Relaxed structures from a DFT study of the 180° domain wall on (21-30) in wurtzite Al0.583Ga0.417N

They can include metastable forms and reference structures, such as a clean host or a free molecule. Learned potentials proposed many of the starting structures, and made any amorphous part.

The alloy with the wall at one place (Al63Ga45N108), relaxed in r2SCAN+rVV10:
216
Lattice="10.1318 0 -0.0018 0 8.2875 -0.0003 -0.0051 2.9571 27.7706" pbc="T T T"
N 7.777 0.261 0.345
N 2.692 0.242 0.368
Ga 4.656 0.25 0.412
Al 9.693 0.257 0.357
N 0.122 1.996 0.684
Ga 2.105 2 0.737
Al 7.187 1.987 0.721
N 5.28 2.009 0.782
N 7.771 5.525 1.397
N 2.739 5.577 1.435
Al 9.686 5.576 1.393
Al 4.64 5.569 1.453
N 0.129 7.335 1.682
Ga 2.075 7.341 1.733
Ga 7.159 7.327 1.712
N 5.223 7.311 1.783
Al 4.65 2.611 2.438
N 7.72 2.605 2.42
Ga 9.668 2.609 2.409
N 2.755 2.584 2.453
N 0.163 4.413 2.719
Al 7.139 4.377 2.736
Ga 2.098 4.377 2.771
N 5.245 4.376 2.772
Ga 9.676 7.949 3.437
N 2.743 7.977 3.448
Al 4.64 7.943 3.467
N 7.729 7.955 3.475
N 0.222 1.443 3.809
Al 2.116 1.423 3.797
N 5.242 1.425 3.799
Al 7.14 1.428 3.781
N 7.715 5.003 4.424
N 2.76 4.98 4.487
Al 4.651 4.978 4.474
Ga 9.665 4.979 4.462
N 0.165 6.768 4.841
Ga 2.111 6.768 4.824
N 5.239 6.751 4.817
Al 7.142 6.756 4.808
N 7.811 2.002 5.447
N 2.723 1.964 5.499
Al 4.619 2.007 5.489
Al 9.706 1.996 5.489
N 0.158 3.749 5.82
N 5.183 3.778 5.837
Ga 7.139 3.786 5.828
Ga 2.11 3.777 5.85
Al 4.639 7.34 6.514
N 7.786 7.293 6.503
N 2.75 7.387 6.549
Al 9.683 7.357 6.513
N 5.221 0.818 6.824
N 0.172 0.828 6.86
Al 2.088 0.832 6.871
Ga 7.17 0.824 6.855
Al 4.639 4.386 7.545
Ga 9.679 4.376 7.543
N 2.743 4.355 7.593
N 7.732 4.393 7.579
N 0.161 6.184 7.842
Ga 2.102 6.161 7.9
N 5.249 6.152 7.852
Al 7.15 6.161 7.875
N 2.654 1.427 8.577
Ga 4.615 1.43 8.567
N 7.804 1.438 8.592
Al 9.71 1.423 8.562
N 0.189 3.173 8.928
Al 2.085 3.196 8.92
N 5.281 3.227 8.886
Al 7.172 3.19 8.914
N 2.674 6.776 9.649
Ga 4.626 6.763 9.604
N 7.734 6.784 9.558
Ga 9.691 6.761 9.587
Al 2.085 8.539 9.941
Al 7.172 8.546 9.926
N 0.189 8.567 9.938
N 5.279 8.558 9.976
N 7.789 3.748 10.609
N 2.681 3.814 10.593
Ga 4.625 3.781 10.63
Al 9.694 3.778 10.598
N 0.2 5.519 10.934
Ga 7.151 5.554 10.945
Al 2.097 5.566 10.972
N 5.214 5.58 11.025
N 2.738 9.087 11.626
N 7.8 9.145 11.609
Al 9.695 9.117 11.63
Al 4.627 9.114 11.662
N 0.154 2.584 11.929
Ga 2.094 2.596 11.991
N 5.259 2.569 12.028
Al 7.156 2.596 11.976
N 2.702 6.155 12.678
Al 4.596 6.169 12.713
N 7.79 6.159 12.672
Ga 9.718 6.173 12.661
Al 2.122 7.923 12.965
N 5.167 7.927 13.002
Ga 7.163 7.937 12.964
N 0.199 7.97 12.96
N 7.735 3.192 13.646
Ga 9.711 3.218 13.644
N 2.73 3.22 13.7
Al 4.644 3.219 13.689
N 0.232 4.961 13.994
Al 2.134 4.952 14.014
N 5.173 4.973 14.043
Ga 7.162 4.96 14.029
N 2.192 8.558 14.745
Al 0.281 8.538 14.755
Al 5.317 8.543 14.781
N 7.216 8.495 14.816
Al 2.814 1.985 15.121
N 4.734 1.992 15.133
N 9.809 1.96 15.102
Ga 7.833 1.974 15.155
N 2.24 5.532 15.808
Ga 0.252 5.577 15.823
Al 5.318 5.571 15.828
N 7.238 5.586 15.871
Ga 2.819 7.338 16.106
N 4.748 7.331 16.086
Al 7.864 7.332 16.122
N 9.757 7.373 16.073
Ga 0.29 2.61 16.799
N 2.243 2.611 16.803
Al 5.323 2.616 16.805
N 7.215 2.628 16.863
Al 2.833 4.375 17.146
N 4.726 4.378 17.155
Al 7.833 4.381 17.172
N 9.724 4.377 17.159
Ga 5.343 7.945 17.833
Ga 0.276 7.95 17.828
N 7.292 7.965 17.815
N 2.23 7.959 17.861
Al 2.822 9.723 18.168
Al 7.845 9.726 18.195
N 9.734 9.725 18.173
N 4.717 9.757 18.185
N 2.244 4.966 18.847
N 7.223 4.933 18.875
Ga 0.286 4.96 18.878
Al 5.323 4.957 18.86
Al 2.799 6.744 19.188
N 4.698 6.706 19.187
Ga 7.873 6.741 19.207
N 9.814 6.759 19.226
N 2.213 10.34 19.835
Ga 0.264 10.305 19.893
Al 5.343 10.32 19.875
N 7.248 10.299 19.902
Al 2.818 3.793 20.215
N 4.727 3.791 20.229
Al 7.841 3.784 20.243
N 9.737 3.8 20.273
Al 0.26 7.333 20.921
N 2.159 7.325 20.868
Ga 5.351 7.329 20.906
N 7.292 7.351 20.96
Ga 2.804 9.122 21.227
N 4.747 9.139 21.209
Al 7.868 9.122 21.258
N 9.763 9.075 21.251
N 2.158 4.335 21.898
Al 0.256 4.383 21.939
Al 5.342 4.375 21.922
N 7.244 4.378 21.945
N 9.767 6.139 22.242
Ga 2.806 6.136 22.26
N 4.759 6.124 22.306
Al 7.864 6.143 22.292
Ga 0.252 9.719 22.976
N 2.202 9.747 22.959
Ga 5.357 9.72 22.954
N 7.316 9.718 22.971
Al 2.788 3.216 23.278
N 4.686 3.227 23.262
Al 7.877 3.209 23.297
N 9.769 3.251 23.31
Ga 0.252 6.738 23.99
N 2.193 6.718 23.997
Al 5.357 6.736 23.984
N 7.264 6.737 23.998
Ga 2.813 8.516 24.316
N 4.761 8.483 24.32
Al 7.866 8.512 24.327
N 9.753 8.53 24.37
Al 0.253 3.792 25.017
N 2.152 3.83 24.95
Ga 5.351 3.804 24.996
N 7.299 3.792 25.004
Al 2.792 5.558 25.346
N 4.685 5.594 25.331
N 9.76 5.531 25.384
Al 7.877 5.557 25.363
N 2.119 9.116 26.025
N 7.317 9.113 26.043
Al 0.237 9.123 26.058
Ga 5.376 9.117 26.055
Ga 2.757 10.893 26.307
N 4.737 10.89 26.345
Al 7.877 10.882 26.334
N 9.799 10.886 26.343
Al 0.237 6.188 27.035
N 2.152 6.164 26.992
Ga 5.323 6.185 27.048
N 7.313 6.158 27.047
Ga 2.772 7.922 27.374
Al 7.874 7.901 27.374
N 9.791 7.926 27.382
N 4.754 7.951 27.44

The alloy with the wall at one place (Al63Ga45N108), relaxed in r2SCAN+rVV10:
216
Lattice="10.1318 0 0.0024 0 8.2875 -0.0003 0.0064 2.957 27.7703" pbc="T T T"
N 2.726 0.27 0.343
N 7.796 0.214 0.416
Al 4.632 0.261 0.36
Al 9.7 0.253 0.377
N 0.206 1.951 0.727
Al 2.121 1.986 0.733
N 5.18 2.005 0.714
Ga 7.166 1.98 0.739
N 2.74 5.544 1.413
Al 4.659 5.574 1.408
N 7.712 5.581 1.463
Ga 9.702 5.582 1.451
Ga 2.105 7.338 1.703
N 5.252 7.339 1.665
Al 7.14 7.339 1.723
N 0.173 7.373 1.697
N 2.723 2.608 2.409
Al 4.618 2.617 2.393
Ga 9.698 2.615 2.412
N 7.751 2.637 2.455
Al 2.138 4.379 2.748
N 5.231 4.377 2.747
N 0.251 4.384 2.77
Al 7.128 4.384 2.766
Ga 4.622 7.95 3.417
N 7.732 7.977 3.41
Ga 9.688 7.953 3.447
N 2.675 7.955 3.465
N 0.229 1.44 3.794
Al 2.12 1.44 3.774
Al 7.143 1.44 3.789
N 5.249 1.475 3.767
N 7.75 4.928 4.464
N 2.714 4.977 4.457
Al 4.619 4.956 4.45
Ga 9.701 4.967 4.49
Al 2.097 6.741 4.788
N 5.223 6.704 4.772
N 0.194 6.767 4.843
Ga 7.161 6.75 4.807
N 2.743 2.051 5.445
Al 4.642 2.034 5.467
N 7.724 2.019 5.493
Ga 9.68 2.024 5.503
Al 2.123 3.795 5.818
N 5.242 3.799 5.815
Al 7.146 3.788 5.84
N 0.224 3.799 5.89
N 2.695 7.328 6.473
Ga 4.633 7.335 6.504
Al 9.682 7.335 6.525
N 7.782 7.356 6.555
Ga 2.092 0.844 6.827
N 5.269 0.854 6.797
N 0.147 0.792 6.866
Al 7.162 0.833 6.857
N 2.744 4.337 7.516
Al 4.643 4.382 7.514
N 7.782 4.383 7.527
Al 9.686 4.383 7.55
N 0.14 6.144 7.855
Ga 2.093 6.137 7.871
N 5.262 6.126 7.893
Al 7.165 6.149 7.882
Ga 4.644 1.431 8.546
N 7.716 1.431 8.568
Ga 9.672 1.439 8.587
N 2.692 1.465 8.562
Al 2.085 3.216 8.88
N 5.286 3.233 8.854
Al 7.174 3.215 8.895
N 0.184 3.251 8.92
N 2.744 6.715 9.607
Al 4.65 6.74 9.572
N 7.725 6.746 9.587
Ga 9.671 6.74 9.603
Ga 2.087 8.513 9.915
N 5.268 8.483 9.905
Al 7.16 8.52 9.926
N 0.145 8.536 9.988
N 2.683 3.824 10.562
Ga 4.632 3.806 10.589
N 7.789 3.804 10.592
Al 9.685 3.795 10.627
Al 2.081 5.561 10.949
N 5.293 5.592 10.921
N 0.189 5.537 10.995
Al 7.176 5.561 10.959
N 2.722 9.12 11.638
Ga 4.651 9.119 11.64
N 7.767 9.115 11.63
Al 9.656 9.127 11.676
Ga 2.085 2.606 11.92
N 5.293 2.608 11.924
Al 7.207 2.603 11.925
N 0.088 2.598 11.962
N 2.693 6.147 12.607
Ga 4.673 6.193 12.634
N 7.77 6.175 12.633
Al 9.689 6.187 12.648
N 0.098 7.933 13
Ga 2.09 7.907 12.975
N 5.281 7.949 13.023
Al 7.193 7.918 12.975
Al 0.239 3.215 13.745
N 7.33 3.226 13.702
N 2.147 3.193 13.755
Ga 5.353 3.207 13.762
Ga 2.786 4.938 14.114
N 4.761 4.973 14.139
Al 7.87 4.96 14.088
N 9.784 4.95 14.069
Al 0.246 8.535 14.784
N 2.156 8.52 14.802
Al 5.377 8.525 14.804
N 7.284 8.497 14.772
Ga 2.826 1.999 15.093
N 4.774 1.978 15.136
Ga 7.889 2.009 15.092
N 9.824 2.007 15.072
N 2.204 5.542 15.839
Ga 0.263 5.571 15.788
Al 5.372 5.565 15.801
N 7.271 5.562 15.778
Ga 2.847 7.335 16.13
N 4.798 7.334 16.135
Al 7.867 7.336 16.115
N 9.751 7.37 16.102
Ga 0.281 2.616 16.821
N 2.228 2.647 16.824
Al 5.357 2.615 16.824
N 7.254 2.625 16.839
N 4.74 4.383 17.15
Al 7.862 4.384 17.147
Al 2.837 4.381 17.174
N 9.751 4.399 17.202
Ga 0.27 7.938 17.839
Al 5.372 7.935 17.839
N 7.265 7.96 17.799
N 2.213 7.937 17.853
Ga 2.841 9.725 18.2
N 4.795 9.706 18.177
Al 7.861 9.715 18.173
N 9.758 9.728 18.224
N 7.224 4.953 18.826
N 2.198 4.927 18.862
Al 0.295 4.955 18.867
Al 5.336 4.962 18.854
Ga 2.842 6.731 19.219
N 4.803 6.745 19.199
Ga 7.867 6.747 19.2
N 9.813 6.696 19.202
Al 0.274 10.309 19.893
N 2.167 10.334 19.915
Al 5.36 10.303 19.877
N 7.253 10.261 19.878
Al 2.803 3.79 20.246
N 4.71 3.768 20.186
Ga 7.898 3.78 20.22
N 9.856 3.793 20.243
Ga 0.278 7.337 20.922
Al 5.362 7.342 20.908
N 2.219 7.315 20.953
N 7.263 7.349 20.96
N 4.78 9.11 21.212
Al 7.871 9.118 21.246
N 9.768 9.143 21.228
Ga 2.834 9.121 21.27
Al 0.29 4.384 21.945
Ga 5.344 4.386 21.926
N 2.203 4.383 21.95
N 7.296 4.398 21.96
N 4.698 6.19 22.244
Al 2.807 6.147 22.297
N 9.79 6.127 22.313
Al 7.894 6.155 22.277
N 7.308 9.75 22.933
Ga 0.288 9.721 22.962
N 2.241 9.727 23.016
Ga 5.353 9.719 22.971
Al 2.807 3.21 23.312
N 4.699 3.225 23.339
Al 7.894 3.215 23.297
N 9.792 3.242 23.317
Al 0.285 6.731 23.985
Ga 5.355 6.743 23.988
N 7.301 6.709 23.973
N 2.186 6.769 23.971
Al 2.816 8.516 24.342
Ga 7.893 8.519 24.316
N 9.835 8.484 24.334
N 4.709 8.53 24.367
Al 0.286 3.791 25.012
N 2.177 3.752 25.009
Al 5.35 3.781 25.021
N 7.244 3.818 24.968
N 9.786 5.543 25.32
Al 7.886 5.553 25.341
N 4.758 5.527 25.383
Ga 2.821 5.555 25.365
N 7.199 9.121 26.026
Ga 0.322 9.131 26.058
N 2.269 9.11 26.061
Al 5.319 9.126 26.056
Al 2.823 10.883 26.34
N 4.748 10.888 26.344
Ga 7.853 10.89 26.329
N 9.842 10.925 26.361
N 7.241 6.145 26.994
Ga 0.27 6.173 27.034
Al 5.331 6.178 27.044
N 2.252 6.186 27.092
Al 2.844 7.915 27.395
N 4.76 7.921 27.387
Ga 7.821 7.916 27.386
N 9.788 7.931 27.396

The alloy with the wall at one place (Al63Ga45N108), relaxed in r2SCAN+rVV10:
216
Lattice="10.1318 0 0 0 8.2875 0 0.0129 2.9559 27.7704" pbc="T T T"
N 2.727 0.27 0.343
N 7.797 0.213 0.415
Al 4.633 0.26 0.36
Al 9.702 0.252 0.374
N 0.207 1.95 0.726
Al 2.122 1.986 0.732
N 5.181 2.005 0.713
Ga 7.167 1.98 0.738
N 2.742 5.544 1.414
Al 4.66 5.573 1.409
Ga 9.704 5.582 1.448
N 7.713 5.58 1.462
Ga 2.107 7.337 1.703
N 5.253 7.339 1.665
Al 7.141 7.339 1.722
N 0.174 7.372 1.696
N 2.724 2.608 2.409
Al 4.62 2.617 2.393
Ga 9.699 2.614 2.409
N 7.752 2.636 2.455
Al 2.139 4.378 2.749
N 5.232 4.377 2.748
N 0.252 4.383 2.769
Al 7.129 4.383 2.766
Ga 4.623 7.95 3.418
N 7.733 7.976 3.409
Ga 9.69 7.953 3.443
N 2.677 7.954 3.465
N 0.231 1.44 3.793
Al 2.121 1.44 3.774
Al 7.144 1.44 3.788
N 5.251 1.475 3.767
N 7.751 4.927 4.464
N 2.716 4.976 4.458
Al 4.621 4.955 4.452
Ga 9.702 4.966 4.488
Al 2.098 6.741 4.787
N 5.224 6.703 4.772
Ga 7.162 6.749 4.805
N 0.196 6.766 4.84
N 2.745 2.051 5.444
Al 4.644 2.034 5.467
N 7.725 2.018 5.492
Ga 9.682 2.024 5.499
Al 2.125 3.795 5.82
N 5.243 3.799 5.818
Al 7.148 3.787 5.841
N 0.225 3.798 5.89
N 2.696 7.327 6.472
Ga 4.635 7.333 6.505
Al 9.684 7.334 6.519
N 7.784 7.354 6.553
Ga 2.094 0.844 6.827
N 5.27 0.853 6.796
N 0.149 0.79 6.862
Al 7.164 0.831 6.855
N 2.745 4.337 7.52
Al 4.644 4.382 7.518
N 7.782 4.382 7.529
Al 9.689 4.382 7.549
N 0.141 6.145 7.85
Ga 2.092 6.137 7.869
N 5.262 6.127 7.895
Al 7.165 6.149 7.878
Ga 4.645 1.432 8.542
N 7.719 1.427 8.565
Ga 9.674 1.439 8.578
N 2.694 1.463 8.561
N 0.186 3.247 8.92
Al 2.087 3.212 8.884
N 5.286 3.232 8.86
Al 7.174 3.208 8.894
N 2.749 6.721 9.608
Al 4.648 6.739 9.58
N 7.729 6.749 9.583
Ga 9.669 6.739 9.599
Ga 2.089 8.514 9.922
N 5.28 8.48 9.901
Al 7.166 8.52 9.933
N 0.153 8.532 9.979
N 2.687 3.824 10.568
Ga 4.631 3.813 10.599
N 7.792 3.796 10.591
Al 9.683 3.799 10.624
Al 7.188 5.549 10.919
Al 2.086 5.557 10.919
N 5.277 5.589 10.904
N 0.171 5.531 10.954
N 2.717 9.14 11.615
Ga 4.683 9.145 11.605
N 7.768 9.127 11.612
Al 9.684 9.149 11.639
Ga 2.091 2.604 11.932
N 5.306 2.618 11.934
Al 7.215 2.598 11.933
N 0.098 2.607 11.966
N 2.163 6.143 12.701
Al 0.248 6.174 12.729
Ga 5.356 6.177 12.742
N 7.345 6.152 12.703
Ga 2.782 7.896 13.085
N 4.758 7.938 13.12
Al 7.876 7.9 13.055
N 9.797 7.917 13.065
N 7.339 3.229 13.71
Al 0.245 3.213 13.751
N 2.158 3.205 13.763
Ga 5.36 3.202 13.777
N 9.784 4.965 14.042
Ga 2.814 4.968 14.073
N 4.751 4.986 14.123
Al 7.899 4.976 14.058
Al 0.259 8.525 14.74
N 7.26 8.484 14.734
N 2.142 8.519 14.78
Al 5.378 8.518 14.775
Ga 2.822 2.01 15.101
N 4.776 1.976 15.143
Ga 7.887 2.007 15.093
N 9.828 2 15.068
N 2.216 5.54 15.831
Ga 0.271 5.573 15.791
Al 5.372 5.564 15.81
N 7.276 5.557 15.771
Ga 2.845 7.336 16.138
N 4.802 7.337 16.138
Al 7.862 7.332 16.112
N 9.753 7.377 16.09
Ga 0.281 2.61 16.819
N 2.227 2.646 16.83
Al 5.359 2.611 16.828
N 7.256 2.62 16.838
N 4.741 4.379 17.15
Al 7.863 4.383 17.14
Al 2.837 4.383 17.17
N 9.754 4.397 17.194
Ga 0.267 7.939 17.831
Al 5.372 7.936 17.838
N 7.266 7.961 17.794
N 2.212 7.939 17.855
Ga 2.842 9.726 18.204
N 4.795 9.705 18.181
Al 7.863 9.713 18.175
N 9.759 9.728 18.222
N 7.226 4.951 18.822
N 2.2 4.927 18.86
Al 0.296 4.954 18.864
Al 5.338 4.961 18.854
Ga 2.842 6.73 19.219
N 4.804 6.745 19.199
Ga 7.868 6.745 19.197
N 9.814 6.696 19.195
Al 0.275 10.308 19.893
N 2.168 10.335 19.917
Al 5.361 10.303 19.879
N 7.253 10.26 19.878
Al 2.804 3.79 20.246
N 4.711 3.767 20.186
Ga 7.899 3.78 20.218
N 9.857 3.793 20.238
Ga 0.279 7.336 20.919
Al 5.363 7.341 20.907
N 2.219 7.315 20.952
N 7.264 7.348 20.957
N 4.781 9.109 21.212
Al 7.872 9.117 21.246
N 9.768 9.143 21.225
Ga 2.835 9.12 21.271
Al 0.291 4.384 21.943
N 2.204 4.383 21.95
Ga 5.345 4.386 21.926
N 7.297 4.397 21.958
N 4.699 6.19 22.244
Al 2.808 6.147 22.297
N 9.791 6.127 22.309
Al 7.895 6.154 22.276
N 7.309 9.75 22.932
Ga 0.289 9.721 22.962
N 2.242 9.726 23.017
Ga 5.353 9.718 22.971
Al 2.808 3.21 23.311
N 4.7 3.225 23.339
Al 7.895 3.215 23.296
N 9.793 3.242 23.313
Al 0.286 6.731 23.983
Ga 5.356 6.743 23.988
N 7.302 6.708 23.971
N 2.187 6.769 23.97
Al 2.817 8.516 24.342
Ga 7.894 8.519 24.316
N 9.836 8.483 24.331
N 4.71 8.53 24.367
Al 0.287 3.791 25.011
N 2.178 3.752 25.008
Al 5.351 3.781 25.021
N 7.245 3.818 24.967
N 9.787 5.543 25.316
Al 7.887 5.553 25.34
N 4.759 5.526 25.383
Ga 2.822 5.554 25.365
N 7.2 9.12 26.026
Ga 0.323 9.131 26.058
N 2.27 9.109 26.061
Al 5.32 9.126 26.057
Al 2.824 10.883 26.34
N 4.749 10.888 26.344
Ga 7.854 10.89 26.328
N 9.843 10.924 26.357
N 7.242 6.144 26.993
Ga 0.271 6.173 27.033
Al 5.332 6.178 27.044
N 2.253 6.186 27.091
Al 2.845 7.914 27.395
N 4.761 7.92 27.387
Ga 7.823 7.915 27.385
N 9.789 7.931 27.393

The alloy with the wall at one place (Al63Ga45N108), relaxed in r2SCAN+rVV10:
216
Lattice="10.1318 0 0 0 8.2875 0 0.0129 2.9559 27.7704" pbc="T T T"
N 2.729 0.27 0.344
N 7.8 0.214 0.419
Al 4.636 0.26 0.362
Al 9.704 0.252 0.377
N 0.21 1.951 0.728
Al 2.125 1.986 0.734
N 5.183 2.005 0.715
Ga 7.17 1.98 0.741
N 2.744 5.544 1.415
Al 4.662 5.574 1.41
N 7.715 5.581 1.465
Ga 9.706 5.582 1.45
Ga 2.109 7.338 1.705
N 5.256 7.339 1.667
Al 7.144 7.339 1.725
N 0.177 7.373 1.699
N 2.727 2.608 2.41
Al 4.622 2.617 2.395
Ga 9.702 2.615 2.411
N 7.755 2.637 2.457
N 5.235 4.377 2.749
N 0.255 4.383 2.771
Al 2.142 4.378 2.75
Al 7.132 4.384 2.769
Ga 4.626 7.95 3.42
N 7.736 7.977 3.412
Ga 9.692 7.953 3.447
N 2.68 7.954 3.467
N 0.234 1.44 3.795
Al 2.124 1.44 3.775
Al 7.147 1.441 3.791
N 5.254 1.475 3.768
N 7.754 4.928 4.467
N 2.719 4.976 4.459
Al 4.624 4.955 4.453
Ga 9.705 4.967 4.489
Al 2.102 6.741 4.789
N 5.228 6.704 4.774
Ga 7.165 6.75 4.81
N 0.199 6.766 4.845
N 2.748 2.052 5.445
Al 4.647 2.034 5.468
N 7.729 2.019 5.494
Ga 9.685 2.024 5.501
Al 2.129 3.795 5.821
N 5.247 3.8 5.819
Al 7.151 3.788 5.843
N 0.229 3.799 5.891
N 2.7 7.327 6.474
Ga 4.639 7.334 6.508
Al 9.687 7.335 6.524
N 7.787 7.355 6.558
Ga 2.097 0.844 6.826
N 5.274 0.854 6.797
N 0.153 0.792 6.864
Al 7.167 0.833 6.857
N 2.749 4.337 7.519
Al 4.648 4.383 7.519
N 7.787 4.383 7.531
Al 9.692 4.384 7.549
N 0.145 6.145 7.858
Ga 2.098 6.137 7.872
N 5.268 6.127 7.898
Al 7.17 6.15 7.886
Ga 4.649 1.431 8.545
N 7.722 1.432 8.567
Ga 9.677 1.44 8.581
N 2.698 1.465 8.559
N 0.191 3.25 8.919
Al 2.094 3.214 8.886
N 5.291 3.232 8.86
Al 7.18 3.214 8.901
N 2.75 6.718 9.608
Al 4.657 6.739 9.581
N 7.73 6.75 9.594
Ga 9.677 6.74 9.605
Ga 2.094 8.517 9.913
N 5.275 8.487 9.905
Al 7.165 8.526 9.928
N 0.151 8.539 9.983
N 2.683 3.815 10.569
Ga 4.638 3.806 10.592
N 7.794 3.801 10.597
Al 9.696 3.799 10.617
Al 2.089 5.558 10.94
N 5.291 5.595 10.932
N 0.191 5.541 11
Al 7.179 5.561 10.957
N 2.725 9.126 11.632
Ga 4.658 9.115 11.639
N 7.772 9.122 11.632
Al 9.665 9.119 11.665
N 0.114 2.601 11.979
Ga 2.066 2.611 11.965
N 5.32 2.612 11.956
Al 7.203 2.615 11.962
N 2.712 6.135 12.621
Ga 4.65 6.165 12.676
N 7.783 6.16 12.658
Al 9.677 6.166 12.677
N 0.096 7.928 12.992
Ga 2.092 7.911 12.96
N 5.278 7.94 13.017
Al 7.194 7.922 12.967
N 7.779 3.251 13.633
N 2.733 3.197 13.658
Ga 4.706 3.218 13.672
Al 9.687 3.233 13.662
Ga 2.112 4.949 14.007
N 0.13 4.967 13.992
Al 7.2 4.98 14.015
N 5.291 4.988 14.055
Al 0.243 8.543 14.772
N 2.148 8.507 14.793
Al 5.375 8.525 14.797
N 7.281 8.488 14.767
Ga 2.805 1.965 15.137
Ga 7.844 1.99 15.125
N 9.831 2.005 15.077
N 4.793 1.96 15.16
N 2.219 5.537 15.844
Ga 0.231 5.585 15.835
Al 5.368 5.571 15.837
N 7.293 5.573 15.819
Ga 2.848 7.32 16.119
N 4.795 7.334 16.134
Al 7.871 7.334 16.117
N 9.749 7.384 16.099
Ga 0.275 2.615 16.811
N 2.217 2.647 16.831
Al 5.358 2.612 16.821
N 7.251 2.631 16.851
Al 2.838 4.38 17.162
N 4.736 4.377 17.152
Al 7.864 4.388 17.153
N 9.748 4.393 17.21
Ga 0.274 7.945 17.841
N 2.216 7.936 17.846
Al 5.371 7.939 17.839
N 7.264 7.966 17.8
Ga 2.842 9.722 18.205
N 4.794 9.707 18.182
Al 7.863 9.715 18.183
N 9.759 9.732 18.224
N 7.224 4.952 18.834
N 2.201 4.925 18.859
Al 0.3 4.954 18.874
Al 5.337 4.96 18.859
Ga 2.842 6.729 19.215
N 4.805 6.745 19.198
Ga 7.866 6.748 19.2
N 9.814 6.696 19.197
Al 0.275 10.309 19.895
N 2.168 10.334 19.917
Al 5.361 10.303 19.88
N 7.253 10.263 19.884
Al 2.804 3.79 20.246
N 4.711 3.767 20.189
Ga 7.899 3.781 20.225
N 9.857 3.793 20.244
Ga 0.279 7.337 20.922
Al 5.364 7.341 20.908
N 2.22 7.314 20.951
N 7.264 7.349 20.961
N 4.782 9.109 21.214
Al 7.872 9.118 21.25
N 9.769 9.143 21.227
Ga 2.835 9.119 21.272
Al 0.292 4.384 21.948
Ga 5.346 4.386 21.929
N 2.205 4.383 21.951
N 7.298 4.398 21.964
N 4.7 6.191 22.245
Al 2.809 6.147 22.297
N 9.792 6.127 22.312
Al 7.896 6.155 22.279
N 7.31 9.75 22.936
Ga 0.291 9.721 22.964
N 2.243 9.726 23.018
Ga 5.354 9.718 22.973
Al 2.809 3.209 23.313
N 4.701 3.224 23.341
Al 7.896 3.215 23.3
N 9.794 3.242 23.317
Al 0.287 6.731 23.986
Ga 5.357 6.743 23.989
N 7.303 6.709 23.974
N 2.188 6.769 23.971
Al 2.818 8.516 24.343
Ga 7.896 8.519 24.319
N 9.837 8.484 24.334
N 4.711 8.53 24.369
Al 0.289 3.791 25.014
N 2.179 3.752 25.01
Al 5.353 3.781 25.024
N 7.246 3.818 24.971
N 9.789 5.543 25.318
Al 7.889 5.553 25.343
N 4.761 5.527 25.384
Ga 2.824 5.554 25.366
N 7.202 9.121 26.029
Ga 0.325 9.131 26.06
N 2.271 9.109 26.063
Al 5.322 9.126 26.058
Al 2.826 10.883 26.342
N 4.751 10.888 26.346
Ga 7.856 10.89 26.331
N 9.845 10.924 26.36
N 7.244 6.145 26.995
Ga 0.273 6.173 27.035
Al 5.334 6.178 27.046
N 2.255 6.186 27.093
Al 2.848 7.915 27.396
N 4.763 7.921 27.389
Ga 7.825 7.916 27.388
N 9.792 7.931 27.395
